Relaxed structures: Pnma CoB(110) on P63/mmc Pr(0001)

5 cells of CoB(110) on 10 of Pr(0001), with [1-12] along [5-4-10]; the film is strained by +3.4% and +0.9% in the plane and −1.3% along its normal. The learned potential PET-MAD placed the film on the substrate, for up to three pairs of terminations. DFT then relaxed up to 6 Å on each side of the interface, with the rest of the substrate held and the rest of the film rigid, and the same atoms of each slab alone.

The interface (80 B, 80 Co and 40 Pr atoms), relaxed in r2SCAN+rVV10:
200
Lattice="-1.8636 9.6834 0 -11.1815 -6.4556 0 0 0 33.6" pbc="T T F"
Pr -11.176 -4.309 6.706
Pr -9.313 -1.082 6.706
Pr -5.586 -1.082 6.706
Pr -11.176 2.146 6.706
Pr -7.449 2.146 6.706
Pr -3.722 2.146 6.706
Pr -9.313 5.374 6.706
Pr -5.586 5.374 6.706
Pr -1.859 5.374 6.706
Pr -3.722 8.602 6.706
Pr -9.308 -3.236 9.492
Pr -11.172 -0.009 9.492
Pr -7.445 -0.009 9.492
Pr -3.718 -0.009 9.492
Pr -13.036 3.219 9.492
Pr -9.308 3.219 9.492
Pr -5.581 3.219 9.492
Pr -1.854 3.219 9.492
Pr -7.445 6.447 9.492
Pr -3.718 6.447 9.492
Pr -11.2 -2.28 12.348
Pr -7.728 4.439 12.314
Pr -1.943 7.413 12.295
Pr -5.778 1.144 12.396
Pr -7.461 -1.976 12.506
Pr -1.87 1.106 12.525
Pr -9.387 1.149 12.613
Pr -11.393 4.147 12.611
Pr -3.781 4.257 12.635
Pr -5.685 7.456 12.602
Pr -8.282 -3.638 15.341
Pr -11.224 -0.951 15.361
Pr -4.078 0.888 15.355
Pr -7.062 3.475 15.386
Pr -3.011 8.021 15.384
Pr -4.952 -2.425 16.227
Pr -7.826 0.096 16.19
Pr -0.759 2.1 16.213
Pr -10.822 2.705 16.225
Pr -3.761 4.682 16.253
B -9.268 -1.902 17.336
B -2.172 0.052 17.345
B -12.245 0.689 17.342
B -5.149 2.614 17.348
B -8.162 5.19 17.328
Co -7.402 -2.663 17.773
Co -10.369 -0.081 17.786
Co -3.283 1.865 17.784
Co -6.271 4.432 17.788
Co -2.171 8.962 17.799
Co -9.672 -3.795 18.068
Co -5.558 0.724 18.058
Co -8.546 3.313 18.079
Co -1.465 5.248 18.059
Co -4.449 7.834 18.063
B -10.752 -2.058 18.278
B -3.666 -0.117 18.273
B -6.643 2.456 18.276
B -9.639 5.043 18.277
B -2.547 6.984 18.282
B -10.936 -5.298 18.569
B -6.825 -0.788 18.552
B -9.81 1.799 18.569
B -2.728 3.737 18.566
B -5.713 6.325 18.554
Co -4.947 -1.568 19.006
Co -7.931 1.01 18.986
Co -0.855 2.952 19.003
Co -10.919 3.592 19.003
Co -3.833 5.531 18.993
Co -8.831 -1.404 19.29
Co -1.746 0.538 19.299
Co -11.805 1.18 19.296
Co -4.733 3.117 19.298
Co -7.714 5.703 19.283
B -6.871 -2.182 19.696
B -9.845 0.4 19.704
B -2.771 2.339 19.704
B -12.831 2.986 19.709
B -5.752 4.926 19.7
B -10.214 -2.921 19.862
B -3.131 -0.983 19.86
B -6.116 1.593 19.859
B -9.097 4.181 19.862
B -2.013 6.113 19.86
Co -8.255 -3.735 20.211
Co -11.238 -1.152 20.21
Co -4.155 0.784 20.213
Co -7.134 3.371 20.213
Co -3.036 7.886 20.21
Co -10.619 -4.85 20.614
Co -6.522 -0.336 20.609
Co -9.498 2.248 20.612
Co -2.421 4.186 20.613
Co -5.397 6.767 20.61
B -11.663 -3.075 20.994
B -4.581 -1.14 20.994
B -7.564 1.44 20.988
B -10.544 4.025 20.994
B -3.461 5.963 20.994
B -7.927 -1.898 21.142
B -0.846 0.04 21.147
B -10.906 0.684 21.145
B -3.828 2.621 21.146
B -6.81 5.207 21.143
Co -5.993 -2.7 21.509
Co -8.975 -0.119 21.513
Co -1.895 1.82 21.514
Co -11.958 2.464 21.513
Co -4.876 4.403 21.513
Co -9.834 -2.548 21.882
Co -2.752 -0.612 21.882
Co -5.736 1.97 21.88
Co -8.716 4.554 21.882
Co -1.633 6.49 21.883
B -7.913 -3.349 22.263
B -10.895 -0.766 22.263
B -3.813 1.17 22.263
B -6.795 3.752 22.263
B -2.695 8.271 22.263
B -11.259 -4.098 22.44
B -4.177 -2.162 22.44
B -7.159 0.421 22.44
B -10.141 3.003 22.44
B -3.059 4.939 22.44
Co -9.302 -4.884 22.815
Co -5.202 -0.365 22.815
Co -8.184 2.217 22.815
Co -1.102 4.154 22.815
Co -4.084 6.736 22.815
Co -7.568 -1.517 23.156
Co -0.486 0.42 23.156
Co -10.55 1.065 23.156
Co -3.468 3.002 23.156
Co -6.45 5.584 23.156
B -5.617 -2.33 23.536
B -8.598 0.252 23.536
B -1.517 2.189 23.536
B -11.58 2.834 23.536
B -4.499 4.771 23.536
B -8.942 -3.033 23.735
B -11.924 -0.451 23.735
B -4.842 1.486 23.735
B -7.824 4.068 23.735
B -3.724 8.587 23.735
Co -6.998 -3.837 24.1
Co -9.98 -1.255 24.1
Co -2.898 0.682 24.1
Co -5.88 3.264 24.1
Co -1.78 7.783 24.1
Co -10.884 -3.726 24.429
Co -3.803 -1.789 24.429
Co -6.785 0.793 24.429
Co -9.766 3.375 24.429
Co -2.685 5.312 24.429
B -8.95 -4.463 24.81
B -11.932 -1.881 24.81
B -4.851 0.056 24.81
B -7.832 2.638 24.81
B -3.732 7.157 24.81
B -8.152 -0.72 25.038
B -1.071 1.217 25.038
B -11.134 1.862 25.038
B -4.052 3.799 25.038
B -7.034 6.381 25.038
Co -6.246 -1.56 25.312
Co -9.228 1.022 25.312
Co -2.146 2.959 25.312
Co -12.21 3.604 25.312
Co -5.128 5.541 25.312
Co -8.548 -2.602 25.724
Co -1.467 -0.666 25.724
Co -11.53 -0.02 25.724
Co -4.449 1.917 25.724
Co -7.43 4.499 25.724
B -6.626 -3.434 26.152
B -9.608 -0.852 26.152
B -2.526 1.085 26.152
B -12.589 1.731 26.152
B -5.508 3.668 26.152
B -9.867 -4.022 26.391
B -5.767 0.497 26.391
B -8.749 3.079 26.391
B -1.667 5.015 26.391
B -4.649 7.598 26.391
Co -10.983 -2.299 26.456
Co -3.901 -0.363 26.456
Co -6.883 2.219 26.456
Co -9.864 4.802 26.456
Co -2.783 6.738 26.456
Co -7.617 -0.112 26.834
Co -0.535 1.825 26.834
Co -10.599 2.47 26.834
Co -3.517 4.407 26.834
Co -6.499 6.989 26.834
B -9.769 -5.567 27.163
B -5.67 -1.049 27.163
B -8.651 1.534 27.163
B -1.57 3.47 27.163
B -4.551 6.053 27.163

The strained slab of Pnma CoB(110) alone (80 B and 80 Co atoms), relaxed in r2SCAN+rVV10:
160
Lattice="-1.8636 9.6834 0 -11.1815 -6.4556 0 0 0 23.04" pbc="T T F"
B -9.452 -1.631 6.683
B -2.37 0.305 6.683
B -12.434 0.951 6.683
B -5.352 2.888 6.683
B -8.334 5.47 6.683
Co -7.612 -2.459 6.973
Co -10.594 0.123 6.973
Co -3.512 2.06 6.973
Co -6.494 4.643 6.973
Co -2.394 9.161 6.973
B -8.029 -4.338 7.437
Co -9.864 -3.431 7.396
B -11.01 -1.756 7.437
Co -2.782 -1.495 7.396
B -3.929 0.181 7.437
Co -5.764 1.088 7.396
B -6.91 2.763 7.437
Co -8.746 3.67 7.396
Co -1.664 5.606 7.396
B -2.811 7.282 7.437
B -11.158 -4.942 7.751
B -7.058 -0.423 7.751
B -10.04 2.16 7.751
B -2.958 4.096 7.751
B -5.94 6.678 7.751
Co -5.152 -1.262 8.168
Co -8.133 1.321 8.168
Co -1.052 3.257 8.168
Co -11.115 3.903 8.168
Co -4.033 5.839 8.168
Co -8.913 -1.047 8.487
Co -1.832 0.89 8.487
Co -11.895 1.536 8.487
Co -4.813 3.472 8.487
Co -7.795 6.054 8.487
B -11.139 -6.412 8.806
B -7.039 -1.893 8.806
B -10.021 0.689 8.806
B -2.939 2.626 8.806
B -5.921 5.208 8.806
B -10.401 -2.595 9.062
B -3.319 -0.659 9.062
B -6.301 1.924 9.062
B -9.283 4.506 9.062
B -2.201 6.443 9.062
Co -8.407 -3.417 9.415
Co -11.389 -0.834 9.415
Co -4.307 1.102 9.415
Co -7.289 3.685 9.415
Co -3.189 8.204 9.415
Co -10.811 -4.555 9.774
Co -6.711 -0.036 9.774
Co -9.693 2.546 9.774
Co -2.611 4.483 9.774
Co -5.593 7.065 9.774
B -11.862 -2.774 10.154
B -4.78 -0.837 10.154
B -7.762 1.745 10.154
B -10.744 4.327 10.154
B -3.662 6.264 10.154
B -8.094 -1.581 10.318
B -1.012 0.356 10.318
B -11.076 1.002 10.318
B -3.994 2.938 10.318
B -6.976 5.52 10.318
Co -6.178 -2.376 10.688
Co -9.159 0.207 10.688
Co -2.078 2.144 10.688
Co -12.141 2.789 10.688
Co -5.059 4.726 10.688
Co -10.029 -2.237 11.06
Co -2.947 -0.3 11.06
Co -5.929 2.282 11.06
Co -8.911 4.865 11.06
Co -1.829 6.801 11.06
B -8.095 -3.026 11.438
B -11.076 -0.444 11.438
B -3.995 1.493 11.438
B -6.976 4.075 11.438
B -2.877 8.594 11.438
B -11.441 -3.776 11.615
B -4.359 -1.839 11.615
B -7.341 0.743 11.615
B -10.322 3.325 11.615
B -3.241 5.262 11.615
Co -9.483 -4.562 11.99
Co -5.383 -0.043 11.99
Co -8.365 2.54 11.99
Co -1.284 4.476 11.99
Co -4.265 7.058 11.99
Co -7.749 -1.194 12.331
Co -0.668 0.742 12.331
Co -10.731 1.388 12.331
Co -3.65 3.325 12.331
Co -6.631 5.907 12.331
B -5.798 -2.008 12.711
B -8.78 0.575 12.711
B -1.698 2.511 12.711
B -11.762 3.157 12.711
B -4.68 5.093 12.711
B -9.123 -2.71 12.909
B -2.042 -0.774 12.909
B -12.105 -0.128 12.909
B -5.024 1.808 12.909
B -8.005 4.391 12.909
Co -7.18 -3.515 13.275
Co -10.161 -0.933 13.275
Co -3.08 1.004 13.275
Co -6.061 3.586 13.275
Co -1.961 8.105 13.275
Co -11.066 -3.403 13.604
Co -3.984 -1.467 13.604
Co -6.966 1.116 13.604
Co -9.948 3.698 13.604
Co -2.866 5.635 13.604
B -9.132 -4.14 13.985
B -12.114 -1.558 13.985
B -5.032 0.378 13.985
B -8.014 2.961 13.985
B -3.914 7.48 13.985
B -5.352 -2.98 14.213
B -8.334 -0.398 14.213
B -1.252 1.539 14.213
B -11.316 2.185 14.213
B -4.234 4.121 14.213
Co -10.528 -5.756 14.487
Co -6.428 -1.237 14.487
Co -9.409 1.345 14.487
Co -2.328 3.281 14.487
Co -5.31 5.864 14.487
Co -8.73 -2.28 14.898
Co -1.648 -0.343 14.898
Co -11.712 0.303 14.898
Co -4.63 2.239 14.898
Co -7.612 4.821 14.898
B -6.808 -3.111 15.327
B -9.789 -0.529 15.327
B -2.708 1.408 15.327
B -12.771 2.053 15.327
B -5.689 3.99 15.327
Co -8.182 -4.559 15.631
B -10.049 -3.7 15.566
Co -11.164 -1.977 15.631
Co -4.083 -0.04 15.631
B -5.949 0.819 15.566
Co -7.064 2.542 15.631
B -8.931 3.401 15.566
B -1.849 5.338 15.566
Co -2.965 7.061 15.631
B -4.831 7.92 15.566
Co -4.817 -2.372 16.009
Co -7.799 0.21 16.009
Co -0.717 2.147 16.009
Co -10.78 2.793 16.009
Co -3.699 4.729 16.009
B -9.951 -5.245 16.338
B -5.851 -0.726 16.338
B -8.833 1.856 16.338
B -1.751 3.793 16.338
B -4.733 6.375 16.338

The interface (80 B, 80 Co and 40 Pr atoms), relaxed in r2SCAN+rVV10:
200
Lattice="-1.8636 9.6834 0 -11.1815 -6.4556 0 0 0 33.6" pbc="T T F"
Pr -11.176 -4.309 6.804
Pr -9.313 -1.082 6.804
Pr -5.586 -1.082 6.804
Pr -11.176 2.146 6.804
Pr -7.449 2.146 6.804
Pr -3.722 2.146 6.804
Pr -9.313 5.374 6.804
Pr -5.586 5.374 6.804
Pr -1.859 5.374 6.804
Pr -3.722 8.602 6.804
Pr -9.308 -3.236 9.591
Pr -11.172 -0.009 9.591
Pr -7.445 -0.009 9.591
Pr -3.718 -0.009 9.591
Pr -13.036 3.219 9.591
Pr -9.308 3.219 9.591
Pr -5.581 3.219 9.591
Pr -1.854 3.219 9.591
Pr -7.445 6.447 9.591
Pr -3.718 6.447 9.591
Pr -1.899 -0.89 12.431
Pr -7.212 2.063 12.446
Pr -9.1 5.307 12.423
Pr -1.986 5.424 12.526
Pr -9.298 -1.03 12.585
Pr -5.675 -1.112 12.671
Pr -11.024 2.164 12.739
Pr -3.561 2.428 12.699
Pr -11.091 -4.338 12.752
Pr -5.538 5.537 12.82
Pr -8.633 -3.558 15.491
Pr -11.576 -1.004 15.523
Pr -4.607 0.848 15.474
Pr -7.558 3.539 15.488
Pr -3.384 8.008 15.571
Pr -8.287 0.105 16.128
Pr -4.213 4.564 16.117
Pr -5.31 -2.539 16.16
Pr -1.391 2.062 16.175
Pr -11.34 2.74 16.191
Co -10.412 -3.126 17.58
Co -3.328 -1.178 17.625
Co -6.311 1.412 17.606
Co -9.287 3.995 17.607
Co -2.207 5.919 17.594
B -5.239 -0.37 17.839
B -8.212 2.227 17.84
B -1.125 4.163 17.844
B -4.12 6.72 17.844
B -9.315 -4.866 17.851
B -9.021 -1.74 18.033
B -1.93 0.189 18.039
B -11.991 0.836 18.037
B -4.908 2.773 18.039
B -7.894 5.358 18.053
Co -7.954 -3.417 18.423
Co -10.932 -0.848 18.424
Co -3.86 1.09 18.427
Co -6.837 3.674 18.429
Co -2.736 8.187 18.434
Co -11.182 -5.552 18.614
Co -7.092 -1.033 18.622
Co -10.069 1.55 18.62
Co -2.983 3.489 18.637
Co -5.97 6.067 18.641
B -6.055 -2.84 19.026
B -9.034 -0.259 19.017
B -1.954 1.672 19.024
B -12.017 2.319 19.024
B -4.931 4.259 19.017
B -9.858 -4.035 19.311
B -5.758 0.475 19.311
B -8.741 3.06 19.315
B -1.654 4.999 19.314
B -4.638 7.572 19.318
Co -4.739 -1.312 19.643
Co -7.717 1.272 19.637
Co -0.627 3.208 19.635
Co -10.697 3.853 19.64
Co -3.609 5.79 19.64
Co -9.417 -2.116 20.037
Co -2.341 -0.185 20.035
Co -12.399 0.462 20.038
Co -5.319 2.399 20.035
Co -8.303 4.981 20.04
B -8.379 -3.883 20.414
B -11.36 -1.306 20.417
B -4.281 0.632 20.415
B -7.261 3.214 20.415
B -3.162 7.731 20.42
B -8.018 -0.558 20.528
B -0.935 1.377 20.527
B -10.999 2.022 20.53
B -3.921 3.96 20.532
B -6.902 6.541 20.535
Co -6.968 -2.336 20.912
Co -9.95 0.244 20.908
Co -2.868 2.179 20.913
Co -12.933 2.826 20.909
Co -5.851 4.76 20.915
Co -10.227 -4.418 21.3
Co -6.13 0.101 21.302
Co -9.111 2.681 21.302
Co -2.028 4.617 21.301
Co -5.012 7.199 21.303
B -5.064 -1.681 21.671
B -8.045 0.9 21.669
B -0.961 2.836 21.668
B -11.027 3.482 21.669
B -3.945 5.418 21.671
B -8.794 -2.866 21.857
B -1.714 -0.93 21.858
B -11.775 -0.285 21.858
B -4.695 1.652 21.857
B -7.677 4.233 21.859
Co -10.728 -2.064 22.214
Co -3.646 -0.127 22.214
Co -6.628 2.455 22.214
Co -9.61 5.037 22.214
Co -2.528 6.974 22.214
Co -8.345 -0.909 22.595
Co -1.264 1.028 22.595
Co -11.327 1.673 22.595
Co -4.245 3.61 22.595
Co -7.227 6.192 22.595
B -7.338 -2.707 22.941
B -10.319 -0.125 22.941
B -3.238 1.812 22.941
B -6.219 4.394 22.941
B -2.119 8.913 22.941
B -11.079 -3.888 23.132
B -3.998 -1.952 23.132
B -6.98 0.631 23.132
B -9.961 3.213 23.132
B -2.88 5.15 23.132
Co -10.041 -5.694 23.505
Co -5.941 -1.175 23.505
Co -8.923 1.408 23.505
Co -1.841 3.344 23.505
Co -4.823 5.927 23.505
Co -9.16 -3.262 23.866
Co -12.142 -0.68 23.866
Co -5.06 1.257 23.866
Co -8.042 3.839 23.866
Co -3.942 8.358 23.866
B -11.091 -2.462 24.266
B -4.009 -0.525 24.266
B -6.991 2.057 24.266
B -9.973 4.639 24.266
B -2.891 6.576 24.266
B -7.769 -1.75 24.405
B -0.688 0.187 24.405
B -10.751 0.833 24.405
B -3.669 2.769 24.405
B -6.651 5.351 24.405
Co -6.734 -3.526 24.72
Co -9.715 -0.944 24.72
Co -2.634 0.993 24.72
Co -12.697 1.638 24.72
Co -5.615 3.575 24.72
Co -11.392 -4.296 25.154
Co -4.311 -2.36 25.154
Co -7.292 0.223 25.154
Co -10.274 2.805 25.154
Co -3.192 4.742 25.154
B -6.275 -1.552 25.474
B -9.257 1.03 25.474
B -2.175 2.966 25.474
B -12.238 3.612 25.474
B -5.157 5.549 25.474
B -10.092 -2.813 25.836
B -3.01 -0.876 25.836
B -5.992 1.706 25.836
B -8.973 4.289 25.836
B -1.892 6.225 25.836
Co -8.999 -4.58 26.065
Co -11.981 -1.997 26.065
Co -4.9 -0.061 26.065
Co -7.881 2.522 26.065
Co -3.781 7.04 26.065
Co -8.196 -2.192 26.318
Co -1.114 -0.255 26.318
Co -11.178 0.39 26.318
Co -4.096 2.327 26.318
Co -7.078 4.909 26.318
B -7.127 -3.884 26.73
B -10.109 -1.302 26.73
B -3.028 0.635 26.73
B -6.009 3.217 26.73
B -1.909 7.736 26.73
B -10.978 -5.278 26.938
B -6.878 -0.76 26.938
B -9.86 1.823 26.938
B -2.778 3.76 26.938
B -5.76 6.342 26.938
Co -5.793 -2.483 27.07
Co -8.775 0.099 27.07
Co -1.693 2.035 27.07
Co -11.757 2.681 27.07
Co -4.675 4.618 27.07

The strained slab of Pnma CoB(110) alone (80 B and 80 Co atoms), relaxed in r2SCAN+rVV10:
160
Lattice="-1.8636 9.6834 0 -11.1815 -6.4556 0 0 0 22.4" pbc="T T F"
Co -10.426 -3.168 6.475
Co -3.344 -1.231 6.475
Co -6.326 1.351 6.475
Co -9.307 3.934 6.475
Co -2.226 5.87 6.475
B -9.322 -4.883 6.645
B -5.222 -0.365 6.645
B -8.204 2.218 6.645
B -1.122 4.154 6.645
B -4.104 6.737 6.645
B -9.101 -1.766 6.856
B -2.019 0.17 6.856
B -12.083 0.816 6.856
B -5.001 2.752 6.856
B -7.983 5.335 6.856
Co -8.023 -3.459 7.271
Co -11.004 -0.876 7.271
Co -3.923 1.06 7.271
Co -6.905 3.643 7.271
Co -2.805 8.162 7.271
Co -11.332 -5.595 7.518
Co -7.232 -1.076 7.518
Co -10.214 1.507 7.518
Co -3.132 3.443 7.518
Co -6.114 6.026 7.518
B -6.114 -2.838 7.758
B -9.096 -0.256 7.758
B -2.015 1.681 7.758
B -12.078 2.326 7.758
B -4.996 4.263 7.758
B -9.949 -4.073 8.101
B -5.85 0.446 8.101
B -8.831 3.028 8.101
B -1.75 4.965 8.101
B -4.731 7.547 8.101
Co -4.799 -1.322 8.417
Co -7.781 1.26 8.417
Co -0.699 3.197 8.416
Co -10.762 3.842 8.417
Co -3.681 5.779 8.416
Co -9.455 -2.122 8.865
Co -2.373 -0.185 8.865
Co -12.437 0.46 8.865
Co -5.355 2.397 8.865
Co -8.337 4.979 8.865
B -8.428 -3.9 9.201
B -11.41 -1.317 9.201
B -4.329 0.619 9.201
B -7.31 3.201 9.201
B -3.21 7.72 9.201
B -8.076 -0.58 9.324
B -0.995 1.357 9.324
B -11.058 2.003 9.324
B -3.977 3.939 9.324
B -6.958 6.522 9.324
Co -7.026 -2.377 9.715
Co -10.008 0.205 9.715
Co -2.926 2.142 9.715
Co -5.908 4.724 9.715
Co -1.808 9.243 9.715
Co -10.269 -4.449 10.087
Co -6.169 0.07 10.087
Co -9.151 2.652 10.087
Co -2.069 4.589 10.087
Co -5.051 7.171 10.087
B -5.118 -1.717 10.46
B -8.099 0.866 10.46
B -1.018 2.802 10.46
B -11.081 3.448 10.46
B -3.999 5.385 10.46
B -8.859 -2.91 10.659
B -1.777 -0.974 10.659
B -11.841 -0.328 10.659
B -4.759 1.609 10.659
B -7.741 4.191 10.659
Co -10.796 -2.107 11.011
Co -3.714 -0.17 11.011
Co -6.696 2.412 11.011
Co -9.678 4.995 11.011
Co -2.596 6.931 11.011
Co -8.413 -0.952 11.391
Co -1.331 0.985 11.391
Co -11.395 1.631 11.391
Co -4.313 3.567 11.391
Co -7.295 6.15 11.391
B -7.405 -2.75 11.737
B -10.387 -0.168 11.737
B -3.305 1.769 11.737
B -6.287 4.351 11.737
B -2.187 8.87 11.737
B -11.147 -3.931 11.928
B -4.066 -1.994 11.928
B -7.047 0.588 11.928
B -10.029 3.17 11.928
B -2.947 5.107 11.928
Co -10.109 -5.736 12.301
Co -6.009 -1.217 12.301
Co -8.991 1.365 12.301
Co -1.909 3.302 12.301
Co -4.891 5.884 12.301
Co -9.228 -3.305 12.663
Co -12.21 -0.723 12.663
Co -5.128 1.214 12.663
Co -8.11 3.796 12.663
Co -4.01 8.315 12.663
B -11.159 -2.505 13.062
B -4.077 -0.568 13.062
B -7.059 2.015 13.062
B -10.04 4.597 13.062
B -2.959 6.533 13.062
B -7.837 -1.792 13.201
B -0.755 0.144 13.201
B -10.819 0.79 13.201
B -3.737 2.727 13.201
B -6.719 5.309 13.201
Co -6.801 -3.569 13.516
Co -9.783 -0.987 13.516
Co -2.701 0.95 13.516
Co -5.683 3.532 13.516
Co -1.583 8.051 13.516
Co -11.46 -4.339 13.95
Co -4.378 -2.402 13.95
Co -7.36 0.18 13.95
Co -10.342 2.762 13.95
Co -3.26 4.699 13.95
B -6.343 -1.595 14.271
B -9.324 0.987 14.271
B -2.243 2.924 14.271
B -12.306 3.57 14.271
B -5.225 5.506 14.271
B -10.159 -2.855 14.632
B -3.078 -0.918 14.632
B -6.059 1.664 14.632
B -9.041 4.246 14.632
B -1.96 6.183 14.632
Co -9.067 -4.622 14.862
Co -4.967 -0.103 14.862
Co -7.949 2.479 14.862
Co -0.867 4.416 14.862
Co -3.849 6.998 14.862
Co -8.264 -2.234 15.114
Co -1.182 -0.298 15.114
Co -11.245 0.348 15.114
Co -4.164 2.285 15.114
Co -7.145 4.867 15.114
B -7.195 -3.927 15.526
B -10.177 -1.344 15.526
B -3.095 0.592 15.526
B -6.077 3.174 15.526
B -1.977 7.693 15.526
B -11.046 -5.321 15.734
B -6.946 -0.802 15.734
B -9.928 1.78 15.734
B -2.846 3.717 15.734
B -5.828 6.299 15.734
Co -5.861 -2.526 15.866
Co -8.843 0.056 15.866
Co -1.761 1.993 15.866
Co -11.825 2.639 15.866
Co -4.743 4.575 15.866
